Relaxed structures: F-43m CdS(110) on P42/nmc Zn3P2(100)

4 cells of CdS(110) on 1 of Zn3P2(100), with [1-10] along [010]; the film is strained by −3.5% and −3.6% in the plane and +4.0% along its normal. The learned potential PET-MAD placed the film on the substrate, for up to three pairs of terminations. DFT then relaxed up to 6 Å on each side of the interface, with the rest of the substrate held and the rest of the film rigid, and the same atoms of each slab alone.

The interface (44 Cd, 48 P, 44 S and 72 Zn atoms), relaxed in r2SCAN+rVV10:
208
Lattice="7.9961 0 0 0 11.3062 0 0 0 60.48" pbc="T T F"
P 1.839 5.68 7.329
P 6.174 5.688 7.334
P 2.176 11.277 7.429
P 5.828 11.275 7.43
Zn 0.004 4.202 7.488
Zn 4.002 1.472 7.714
Zn 4.003 6.363 7.728
Zn 4 9.873 7.705
Zn 0.003 10.644 7.756
Zn 0.013 6.938 7.997
P 0.004 2.759 9.313
P 4.003 2.999 9.422
Zn 2.233 4.597 9.362
Zn 5.778 4.595 9.361
P 4.011 8.226 9.385
Zn 1.818 1.324 9.469
Zn 6.189 1.324 9.468
P 0.014 8.713 9.454
Zn 2.134 9.66 9.578
Zn 5.886 9.661 9.567
Zn 4.002 6.705 11.211
Zn 0.003 7.058 11.234
P 2.069 0.017 11.428
P 5.94 0.014 11.426
Zn 4.005 1.707 11.378
Zn 0.009 3.899 11.368
P 1.908 5.642 11.488
P 6.093 5.642 11.487
Zn 0.008 10.118 11.682
Zn 4.006 10.014 11.752
Zn 1.738 1.206 13.432
Zn 6.259 1.206 13.432
P 0 2.788 13.432
P 3.998 2.774 13.432
Zn 2.259 4.346 13.432
Zn 5.737 4.346 13.432
Zn 1.973 7.309 13.432
Zn 6.023 7.309 13.432
P 3.998 8.427 13.432
P 0 8.518 13.432
Zn 3.998 9.999 15.171
Zn 0 10.1 15.17
Zn 0 3.997 15.405
P 1.969 5.653 15.401
P 6.028 5.653 15.401
P 2.03 0 15.462
P 5.967 0 15.462
Zn 3.998 1.656 15.457
Zn 3.998 6.86 15.693
Zn 0 6.96 15.691
Zn 1.739 1.307 17.43
Zn 6.257 1.307 17.43
P 0 2.879 17.43
P 3.998 2.865 17.43
Zn 2.261 4.447 17.43
Zn 5.736 4.447 17.43
P 3.998 8.441 17.43
P 0 8.532 17.43
Zn 2.025 9.65 17.43
Zn 5.971 9.65 17.43
Zn 3.998 6.86 19.168
Zn 0 6.96 19.169
P 2.03 0 19.399
P 5.967 0 19.399
Zn 3.998 1.656 19.403
Zn 0 3.997 19.455
P 1.969 5.653 19.46
P 6.028 5.653 19.46
Zn 3.998 9.999 19.689
Zn 0 10.1 19.691
Zn 1.738 1.206 21.428
Zn 6.259 1.206 21.428
P 0 2.788 21.428
P 3.998 2.774 21.428
Zn 2.259 4.346 21.428
Zn 5.737 4.346 21.428
Zn 1.973 7.309 21.428
Zn 6.023 7.309 21.428
P 3.998 8.427 21.428
P 0 8.518 21.428
Zn 3.998 9.999 23.167
Zn 0 10.1 23.166
Zn 0 3.997 23.401
P 1.969 5.653 23.397
P 6.028 5.653 23.397
P 2.03 0 23.458
P 5.967 0 23.458
Zn 3.998 1.656 23.453
Zn 3.998 6.86 23.689
Zn 0 6.96 23.687
Zn 1.739 1.301 25.429
Zn 6.257 1.301 25.429
P 3.998 2.837 25.45
P 0 2.864 25.405
Zn 2.28 4.44 25.406
Zn 5.715 4.44 25.405
P -0.001 8.514 25.437
P 3.997 8.464 25.402
Zn 2.011 9.645 25.42
Zn 5.983 9.644 25.421
Zn 7.993 4.111 27.34
Zn -0.001 7.018 27.275
Zn 3.996 6.992 27.25
P 2.017 0.016 27.42
P 5.979 0.016 27.421
Zn 3.997 1.586 27.405
P 1.991 5.701 27.383
P 6.002 5.703 27.381
Zn 3.998 10.008 27.711
Zn 0 10.091 27.785
Zn 2.273 4.045 28.928
Zn 5.714 4.048 28.926
P 7.993 2.857 29.375
P 0.002 8.406 29.373
P 4 8.387 29.354
Zn 1.76 1.226 29.455
Zn 6.229 1.227 29.457
P 3.997 2.636 29.599
Zn 2.001 7.307 29.669
Zn 5.999 7.308 29.669
S 2.008 5.772 31.449
S 5.987 5.773 31.449
Cd 3.995 9.916 31.357
S 1.963 0.124 31.461
S 6.029 0.123 31.462
Cd 7.995 4.217 31.512
Cd 7.994 9.826 31.454
Cd 3.998 4.231 31.682
Cd 1.971 1.399 33.633
Cd 6.027 1.398 33.634
Cd 2.023 7.104 33.621
Cd 5.974 7.105 33.621
S 0.001 8.585 33.649
S 3.998 8.651 33.587
S 0.001 2.955 33.678
S 3.999 2.882 33.755
S 1.999 0.099 35.792
S 6 0.098 35.792
Cd 0.001 4.271 35.818
Cd 4 4.278 35.838
S 2.002 5.788 35.772
S 5.997 5.788 35.772
Cd 0.002 9.889 35.797
Cd 4 9.883 35.782
Cd 2.002 1.412 37.943
Cd 6 1.412 37.943
S 0.002 2.93 37.942
S 4 2.93 37.942
Cd 2.002 7.065 37.943
Cd 6 7.065 37.943
S 0.002 8.583 37.942
S 4 8.583 37.942
S 2.001 0.103 40.097
S 5.999 0.103 40.097
Cd 0.003 4.238 40.099
Cd 4.001 4.238 40.099
S 2.001 5.757 40.097
S 5.999 5.757 40.097
Cd 0.003 9.891 40.099
Cd 4.001 9.891 40.099
Cd 2.002 1.412 42.254
Cd 6 1.412 42.254
S 0.002 2.93 42.252
S 4 2.93 42.252
Cd 2.002 7.065 42.254
Cd 6 7.065 42.254
S 0.002 8.583 42.252
S 4 8.583 42.252
S 2.001 0.103 44.408
S 5.999 0.103 44.408
Cd 0.003 4.238 44.409
Cd 4.001 4.238 44.409
S 2.001 5.757 44.408
S 5.999 5.757 44.408
Cd 0.003 9.891 44.409
Cd 4.001 9.891 44.409
Cd 2.002 1.412 46.564
Cd 6 1.412 46.564
S 0.002 2.93 46.563
S 4 2.93 46.563
Cd 2.002 7.065 46.564
Cd 6 7.065 46.564
S 0.002 8.583 46.563
S 4 8.583 46.563
S 2.002 0.149 48.748
S 6 0.149 48.748
Cd 0.003 4.284 48.662
Cd 4.001 4.284 48.662
S 2.002 5.802 48.748
S 6 5.802 48.748
Cd 0.003 9.937 48.662
Cd 4.001 9.937 48.662
S 0.003 2.924 50.786
S 4.001 2.924 50.786
S 0.003 8.577 50.786
S 4.001 8.577 50.786
Cd 2.002 1.409 50.985
Cd 6 1.409 50.985
Cd 2.002 7.062 50.985
Cd 6 7.062 50.985
Cd 0.003 4.669 52.517
Cd 4.001 4.669 52.517
Cd 0.003 10.322 52.517
Cd 4.001 10.322 52.517
S 2.003 0.242 53.199
S 6.001 0.242 53.199
S 2.003 5.895 53.199
S 6.001 5.895 53.199

The strained slab of F-43m CdS(110) alone (44 Cd and 44 S atoms), relaxed in r2SCAN+rVV10:
88
Lattice="7.9961 0 0 0 11.3062 0 0 0 35.84" pbc="T T F"
S 2.011 0.203 6.975
S 6.009 0.203 6.975
S 2.011 5.855 6.976
S 6.009 5.855 6.974
Cd 0.011 4.628 7.658
Cd 4.009 4.628 7.658
Cd 0.011 10.281 7.657
Cd 4.009 10.282 7.657
Cd 2.008 1.369 9.187
Cd 6.006 1.37 9.187
Cd 2.008 7.022 9.186
Cd 6.006 7.022 9.186
S 0.01 2.884 9.391
S 4.008 2.883 9.391
S 0.01 8.536 9.39
S 4.008 8.536 9.39
S 2.01 0.106 11.419
S 6.008 0.106 11.419
S 2.01 5.759 11.419
S 6.008 5.759 11.419
Cd 0.011 4.241 11.513
Cd 4.009 4.241 11.513
Cd 0.011 9.894 11.512
Cd 4.009 9.894 11.512
Cd 2.007 1.363 13.61
Cd 6.005 1.363 13.61
S 0.008 2.881 13.609
S 4.006 2.881 13.609
Cd 2.007 7.016 13.61
Cd 6.005 7.016 13.61
S 0.008 8.534 13.609
S 4.006 8.534 13.609
S 2.007 0.054 15.764
S 6.005 0.054 15.764
Cd 0.008 4.189 15.765
Cd 4.006 4.189 15.765
S 2.007 5.708 15.764
S 6.005 5.708 15.764
Cd 0.008 9.842 15.765
Cd 4.006 9.842 15.765
Cd 2.007 1.363 17.92
Cd 6.005 1.363 17.92
S 0.008 2.881 17.919
S 4.006 2.881 17.919
Cd 2.007 7.016 17.92
Cd 6.005 7.016 17.92
S 0.008 8.534 17.919
S 4.006 8.534 17.919
S 2.007 0.054 20.074
S 6.005 0.054 20.074
Cd 0.008 4.189 20.075
Cd 4.006 4.189 20.075
S 2.007 5.708 20.074
S 6.005 5.708 20.074
Cd 0.008 9.842 20.075
Cd 4.006 9.842 20.075
Cd 2.007 1.363 22.23
Cd 6.005 1.363 22.23
S 0.008 2.881 22.229
S 4.006 2.881 22.229
Cd 2.007 7.016 22.23
Cd 6.005 7.016 22.23
S 0.008 8.534 22.229
S 4.006 8.534 22.229
Cd 0.009 4.234 24.328
Cd 4.007 4.234 24.328
Cd 0.009 9.888 24.328
Cd 4.007 9.888 24.328
S 2.008 0.1 24.414
S 6.005 0.1 24.414
S 2.008 5.753 24.414
S 6.005 5.753 24.414
S 0.009 2.875 26.452
S 4.007 2.875 26.452
S 0.009 8.528 26.452
S 4.007 8.528 26.452
Cd 2.008 1.359 26.652
Cd 6.006 1.359 26.652
Cd 2.008 7.013 26.652
Cd 6.006 7.013 26.652
Cd 0.009 4.62 28.183
Cd 4.007 4.62 28.183
Cd 0.009 10.273 28.183
Cd 4.007 10.273 28.183
S 2.008 0.193 28.866
S 6.006 0.193 28.866
S 2.008 5.846 28.866
S 6.006 5.846 28.866

The interface (44 Cd, 48 P, 44 S and 72 Zn atoms), relaxed in r2SCAN+rVV10:
208
Lattice="7.9961 0 0 0 11.3062 0 0 0 60.48" pbc="T T F"
P 3.99 2.56 7.223
P 0.003 3.18 7.27
P 4 8.448 7.339
P 0 8.482 7.321
Zn 1.988 7.54 7.749
Zn 6.008 7.536 7.749
Zn 2.529 4.128 8.02
Zn 5.471 4.112 8.024
Zn 1.491 1.637 8.057
Zn 6.547 1.628 8.079
Zn 0.003 10.111 8.929
Zn 3.995 10.134 8.864
Zn 4.008 1.658 9.44
Zn 0.01 4.201 9.47
P 5.988 5.747 9.51
P 2.014 5.752 9.515
Zn 0.001 7.161 9.528
P 2.012 11.27 9.517
P 5.982 11.266 9.519
Zn 4.002 7.196 9.577
P 3.996 2.827 11.446
P 7.995 2.925 11.439
Zn 1.729 1.329 11.496
Zn 6.274 1.325 11.497
Zn 2.301 4.459 11.494
Zn 5.705 4.453 11.492
P 0.005 8.497 11.475
P 4.004 8.492 11.522
Zn 2.005 9.634 11.53
Zn 6.003 9.634 11.534
Zn 3.998 6.86 13.209
Zn 0 6.96 13.21
P 2.03 0 13.44
P 5.967 0 13.44
Zn 3.998 1.656 13.444
Zn 0 3.997 13.496
P 1.969 5.653 13.501
P 6.028 5.653 13.501
Zn 3.998 9.999 13.73
Zn 0 10.1 13.732
Zn 1.738 1.206 15.469
Zn 6.259 1.206 15.469
P 0 2.788 15.469
P 3.998 2.774 15.469
Zn 2.259 4.346 15.469
Zn 5.737 4.346 15.469
Zn 1.973 7.309 15.469
Zn 6.023 7.309 15.469
P 3.998 8.427 15.469
P 0 8.518 15.469
Zn 3.998 9.999 17.208
Zn 0 10.1 17.207
Zn 0 3.997 17.442
P 1.969 5.653 17.438
P 6.028 5.653 17.438
P 2.03 0 17.499
P 5.967 0 17.499
Zn 3.998 1.656 17.494
Zn 3.998 6.86 17.73
Zn 0 6.96 17.728
Zn 1.739 1.307 19.467
Zn 6.257 1.307 19.467
P 0 2.879 19.467
P 3.998 2.865 19.467
Zn 2.261 4.447 19.467
Zn 5.736 4.447 19.467
P 3.998 8.441 19.467
P 0 8.532 19.467
Zn 2.025 9.65 19.467
Zn 5.971 9.65 19.467
Zn 3.998 6.86 21.205
Zn 0 6.96 21.206
P 2.03 0 21.436
P 5.967 0 21.436
Zn 3.998 1.656 21.44
Zn 0 3.997 21.492
P 1.969 5.653 21.497
P 6.028 5.653 21.497
Zn 3.998 9.999 21.726
Zn 0 10.1 21.728
Zn 1.738 1.206 23.465
Zn 6.259 1.206 23.465
P 0 2.788 23.465
P 3.998 2.774 23.465
Zn 2.259 4.346 23.465
Zn 5.737 4.346 23.465
Zn 1.973 7.309 23.465
Zn 6.023 7.309 23.465
P 3.998 8.427 23.465
P 0 8.518 23.465
Zn 3.995 9.96 25.235
Zn 7.993 10.079 25.231
P 1.948 5.649 25.426
P 6.042 5.647 25.427
Zn 3.995 1.613 25.469
Zn 7.995 3.944 25.491
P 2.036 11.295 25.48
P 5.954 11.296 25.48
Zn 3.995 6.813 25.724
Zn 7.992 7.005 25.675
Zn 1.722 1.266 27.447
Zn 6.264 1.267 27.448
P 3.992 2.865 27.426
Zn 2.186 4.37 27.438
Zn 5.803 4.365 27.439
P 7.99 8.668 27.384
P 3.992 8.366 27.521
Zn 2.071 9.653 27.479
Zn 5.913 9.653 27.48
P 7.992 2.849 27.579
Zn 7.99 6.831 28.732
Zn 3.992 6.449 28.947
Zn 3.986 1.671 29.385
P 1.845 5.61 29.428
P 6.138 5.61 29.427
P 2.059 11.279 29.437
P 5.919 11.282 29.436
Zn 7.991 3.997 29.675
Zn 3.99 9.898 29.662
Zn 7.986 10.187 29.791
S 3.985 2.851 31.447
Cd 1.974 7.001 31.547
Cd 5.999 6.996 31.548
S 3.988 8.549 31.544
S 7.983 8.613 31.512
S 7.985 2.807 31.641
Cd 1.988 1.3 31.693
Cd 5.984 1.303 31.692
Cd 3.979 4.153 33.642
Cd 7.979 4.196 33.733
S 1.994 5.698 33.708
S 5.967 5.696 33.709
Cd 3.982 9.78 33.75
Cd 7.978 9.77 33.759
S 1.981 11.285 33.809
S 5.982 11.287 33.808
S 3.979 2.881 35.838
Cd 1.988 1.352 35.913
Cd 5.97 1.353 35.913
S 7.977 2.86 35.873
Cd 1.988 6.953 35.887
Cd 5.969 6.952 35.887
S 3.979 8.475 35.895
S 7.976 8.459 35.897
S 1.98 0.004 38.034
S 5.978 0.004 38.034
Cd 3.98 4.139 38.036
Cd 7.978 4.139 38.036
S 1.98 5.657 38.034
S 5.978 5.657 38.034
Cd 3.98 9.792 38.036
Cd 7.978 9.792 38.036
Cd 1.981 1.312 40.191
Cd 5.979 1.312 40.191
S 3.979 2.83 40.19
S 7.977 2.83 40.19
Cd 1.981 6.965 40.191
Cd 5.979 6.965 40.191
S 3.979 8.484 40.19
S 7.977 8.484 40.19
S 1.98 0.004 42.345
S 5.978 0.004 42.345
Cd 3.98 4.139 42.346
Cd 7.978 4.139 42.346
S 1.98 5.657 42.345
S 5.978 5.657 42.345
Cd 3.98 9.792 42.346
Cd 7.978 9.792 42.346
Cd 1.981 1.312 44.501
Cd 5.979 1.312 44.501
S 3.979 2.83 44.5
S 7.977 2.83 44.5
Cd 1.981 6.965 44.501
Cd 5.979 6.965 44.501
S 3.979 8.484 44.5
S 7.977 8.484 44.5
S 1.98 0.004 46.655
S 5.978 0.004 46.655
Cd 3.98 4.139 46.656
Cd 7.978 4.139 46.656
S 1.98 5.657 46.655
S 5.978 5.657 46.655
Cd 3.98 9.792 46.656
Cd 7.978 9.792 46.656
Cd 1.981 1.357 48.754
Cd 5.979 1.357 48.754
S 3.98 2.876 48.84
S 7.978 2.876 48.84
Cd 1.981 7.011 48.754
Cd 5.979 7.011 48.754
S 3.98 8.529 48.84
S 7.978 8.529 48.84
S 1.981 5.651 50.878
S 5.979 5.651 50.878
S 1.981 11.304 50.878
S 5.979 11.304 50.878
Cd 3.98 4.136 51.077
Cd 7.978 4.136 51.077
Cd 3.98 9.789 51.077
Cd 7.978 9.789 51.077
Cd 1.981 1.743 52.609
Cd 5.979 1.743 52.609
Cd 1.981 7.396 52.609
Cd 5.979 7.396 52.609
S 3.981 2.969 53.292
S 7.979 2.969 53.292
S 3.981 8.622 53.292
S 7.979 8.622 53.292

The interface (44 Cd, 48 P, 44 S and 72 Zn atoms), relaxed in r2SCAN+rVV10:
208
Lattice="7.9961 0 0 0 11.3062 0 0 0 61.44" pbc="T T F"
P 1.868 5.682 6.848
P 6.143 5.693 6.85
Zn 0.001 4.267 6.978
Zn 4.002 6.515 7.159
Zn 0.012 6.919 7.526
P 0 2.755 8.728
P 4.002 2.763 8.724
P 4.002 8.327 8.739
Zn 5.589 4.655 8.849
Zn 2.422 4.658 8.852
P 0.006 8.652 9.001
Zn 1.945 1.69 9.211
Zn 6.054 1.685 9.206
Zn 2.117 9.416 9.324
Zn 5.89 9.411 9.318
Zn 4.002 6.843 10.574
Zn 0.002 6.969 10.665
P 2.046 0.014 10.85
P 5.97 0.012 10.846
Zn 0.009 3.934 10.822
Zn 4.006 1.81 10.884
P 1.957 5.619 10.981
P 6.043 5.62 10.98
Zn 0.01 10.103 11.19
Zn 4.009 10.144 11.376
Zn 1.738 1.206 12.922
Zn 6.259 1.206 12.922
P 0 2.788 12.922
P 3.998 2.774 12.922
Zn 2.259 4.346 12.922
Zn 5.737 4.346 12.922
Zn 1.973 7.309 12.922
Zn 6.023 7.309 12.922
P 3.998 8.427 12.922
P 0 8.518 12.922
Zn 3.998 9.999 14.662
Zn 0 10.1 14.66
Zn 3.998 1.656 14.947
Zn 0 3.997 14.896
P 1.969 5.653 14.891
P 6.028 5.653 14.891
P 2.03 0 14.952
P 5.967 0 14.952
Zn 3.998 6.86 15.183
Zn 0 6.96 15.181
Zn 1.739 1.307 16.921
Zn 6.257 1.307 16.921
P 0 2.879 16.921
P 3.998 2.865 16.921
Zn 2.261 4.447 16.921
Zn 5.736 4.447 16.921
P 3.998 8.441 16.921
P 0 8.532 16.921
Zn 2.025 9.65 16.921
Zn 5.971 9.65 16.921
Zn 3.998 6.86 18.658
Zn 0 6.96 18.66
P 2.03 0 18.889
P 5.967 0 18.889
Zn 3.998 1.656 18.894
Zn 0 3.997 18.945
P 1.969 5.653 18.95
P 6.028 5.653 18.95
Zn 3.998 9.999 19.179
Zn 0 10.1 19.181
Zn 1.738 1.206 20.919
Zn 6.259 1.206 20.919
P 0 2.788 20.919
P 3.998 2.774 20.919
Zn 2.259 4.346 20.919
Zn 5.737 4.346 20.919
Zn 1.973 7.309 20.919
Zn 6.023 7.309 20.919
P 3.998 8.427 20.919
P 0 8.518 20.919
Zn 3.998 9.999 22.658
Zn 0 10.1 22.656
P 2.03 0 22.948
P 5.967 0 22.948
Zn 3.998 1.656 22.943
Zn 0 3.997 22.892
P 1.969 5.653 22.887
P 6.028 5.653 22.887
Zn 3.998 6.86 23.179
Zn 0 6.96 23.177
Zn 1.739 1.307 24.917
Zn 6.257 1.307 24.917
P 0 2.879 24.917
P 3.998 2.865 24.917
Zn 2.261 4.447 24.917
Zn 5.736 4.447 24.917
P 3.998 8.441 24.917
P 0 8.532 24.917
Zn 2.025 9.65 24.917
Zn 5.971 9.65 24.917
Zn 7.987 6.872 26.555
Zn 3.99 6.885 26.662
P 2.011 0.022 26.878
P 5.974 0.023 26.878
Zn 7.985 3.881 26.948
Zn 3.99 1.678 26.951
P 1.973 5.649 26.973
P 6.006 5.649 26.975
Zn 7.989 10.054 27.237
Zn 3.993 10.072 27.304
Zn 2.075 3.984 28.619
Zn 5.898 3.983 28.621
Zn 1.952 7.516 28.568
Zn 6.025 7.516 28.568
Zn 1.468 1.024 28.966
Zn 6.492 1.028 28.971
P 3.986 2.824 29
P 3.989 8.42 28.953
P 7.986 8.529 29.022
P 7.984 2.959 29.112
Zn 3.969 1.438 30.848
Zn 3.975 9.927 30.772
Zn 7.969 9.986 30.914
P 1.995 11.245 30.928
P 5.952 11.248 30.93
S 3.96 3.107 32.678
S 7.958 3.34 32.739
Cd 1.783 1.664 32.821
Cd 6.137 1.665 32.827
S 3.961 8.58 32.805
S 7.958 8.568 32.867
Cd 1.974 7.27 33.431
Cd 5.947 7.269 33.432
Cd 3.948 10.045 34.93
S 1.935 0.216 34.975
S 5.962 0.215 34.977
Cd 3.946 4.016 34.981
Cd 7.947 10.004 35.016
Cd 7.946 4.111 35.055
S 1.988 5.638 35.222
S 5.907 5.636 35.222
S 3.941 8.682 37.119
Cd 1.942 1.371 37.197
Cd 5.941 1.371 37.198
S 3.942 2.886 37.23
S 7.94 2.889 37.245
S 7.938 8.617 37.155
Cd 1.969 7.122 37.259
Cd 5.91 7.121 37.258
S 1.941 0.091 39.356
S 5.939 0.091 39.356
Cd 3.941 4.226 39.358
Cd 7.939 4.226 39.358
S 1.941 5.744 39.356
S 5.939 5.744 39.356
Cd 3.941 9.879 39.358
Cd 7.939 9.879 39.358
Cd 1.942 1.399 41.513
Cd 5.94 1.399 41.513
S 3.94 2.918 41.511
S 7.938 2.918 41.511
Cd 1.942 7.053 41.513
Cd 5.94 7.053 41.513
S 3.94 8.571 41.511
S 7.938 8.571 41.511
S 1.941 0.091 43.667
S 5.939 0.091 43.667
Cd 3.941 4.226 43.668
Cd 7.939 4.226 43.668
S 1.941 5.744 43.667
S 5.939 5.744 43.667
Cd 3.941 9.879 43.668
Cd 7.939 9.879 43.668
Cd 1.942 1.399 45.823
Cd 5.94 1.399 45.823
S 3.94 2.918 45.822
S 7.938 2.918 45.822
Cd 1.942 7.053 45.823
Cd 5.94 7.053 45.823
S 3.94 8.571 45.822
S 7.938 8.571 45.822
S 1.941 0.091 47.977
S 5.939 0.091 47.977
Cd 3.941 4.226 47.978
Cd 7.939 4.226 47.978
S 1.941 5.744 47.977
S 5.939 5.744 47.977
Cd 3.941 9.879 47.978
Cd 7.939 9.879 47.978
Cd 1.942 1.445 50.076
Cd 5.94 1.445 50.076
Cd 1.942 7.098 50.076
Cd 5.94 7.098 50.076
S 3.941 2.963 50.162
S 7.939 2.963 50.162
S 3.941 8.617 50.162
S 7.939 8.617 50.162
S 1.942 0.086 52.2
S 5.94 0.086 52.2
S 1.942 5.739 52.2
S 5.94 5.739 52.2
Cd 3.941 4.223 52.399
Cd 7.939 4.223 52.399
Cd 3.941 9.876 52.399
Cd 7.939 9.876 52.399
Cd 1.942 1.83 53.931
Cd 5.94 1.83 53.931
Cd 1.942 7.484 53.931
Cd 5.94 7.484 53.931
S 3.942 3.057 54.614
S 7.94 3.057 54.614
S 3.942 8.71 54.614
S 7.94 8.71 54.614
